Relaxed crystal structures

ZnBeTe2 (R3m), relaxed in r2SCAN:
{"group": "R3m", "cell": {"a": 4.165, "c": 20.457}, "sites": [["Zn", "3a", 0, 0, 0], ["Te", "3a", 0, 0, 0.1287], ["Be", "3a", 0, 0, 0.4991], ["Te", "3a", 0, 0, 0.6185]]}

ZnBeTe2 (P-4m2), relaxed in r2SCAN:
{"group": "P-4m2", "cell": {"a": 4.152, "c": 35.568}, "sites": [["Te", "1a", 0, 0, 0], ["Zn", "2g", 0, 0.5, 0.0448], ["Te", "2f", 0.5, 0.5, 0.0895], ["Zn", "2g", 0, 0.5, 0.8657], ["Te", "2e", 0, 0, 0.1791], ["Zn", "2g", 0, 0.5, 0.2238], ["Te", "2f", 0.5, 0.5, 0.2689], ["Be", "2g", 0, 0.5, 0.693], ["Te", "2e", 0, 0, 0.3457], ["Be", "2g", 0, 0.5, 0.3843], ["Te", "2f", 0.5, 0.5, 0.4229], ["Be", "2g", 0, 0.5, 0.5386], ["Te", "1d", 0, 0, 0.5]]}

ZnBeTe2 (P-4m2), relaxed in r2SCAN:
{"group": "P-4m2", "cell": {"a": 4.152, "c": 17.783}, "sites": [["Zn", "1a", 0, 0, 0], ["Te", "2g", 0, 0.5, 0.0895], ["Zn", "2f", 0.5, 0.5, 0.179], ["Te", "2g", 0, 0.5, 0.7309], ["Be", "2e", 0, 0, 0.3455], ["Te", "2g", 0, 0.5, 0.4228], ["Be", "1c", 0.5, 0.5, 0.5]]}

ZnBeTe2 (P3m1), relaxed in r2SCAN:
{"group": "P3m1", "cell": {"a": 4.165, "c": 40.937}, "sites": [["Zn", "1a", 0, 0, 0], ["Te", "1a", 0, 0, 0.0641], ["Zn", "1b", "1/3", "2/3", 0.088], ["Te", "1b", "1/3", "2/3", 0.1522], ["Zn", "1c", "2/3", "1/3", 0.1762], ["Te", "1c", "2/3", "1/3", 0.2403], ["Zn", "1a", 0, 0, 0.2643], ["Te", "1a", 0, 0, 0.3284], ["Zn", "1b", "1/3", "2/3", 0.3524], ["Te", "1b", "1/3", "2/3", 0.4165], ["Zn", "1c", "2/3", "1/3", 0.4405], ["Te", "1c", "2/3", "1/3", 0.5049], ["Be", "1a", 0, 0, 0.5235], ["Te", "1a", 0, 0, 0.5834], ["Be", "1b", "1/3", "2/3", 0.6021], ["Te", "1b", "1/3", "2/3", 0.662], ["Be", "1c", "2/3", "1/3", 0.6807], ["Te", "1c", "2/3", "1/3", 0.7406], ["Be", "1a", 0, 0, 0.7593], ["Te", "1a", 0, 0, 0.8192], ["Be", "1b", "1/3", "2/3", 0.8379], ["Te", "1b", "1/3", "2/3", 0.8978], ["Be", "1c", "2/3", "1/3", 0.9164], ["Te", "1c", "2/3", "1/3", 0.9761]]}
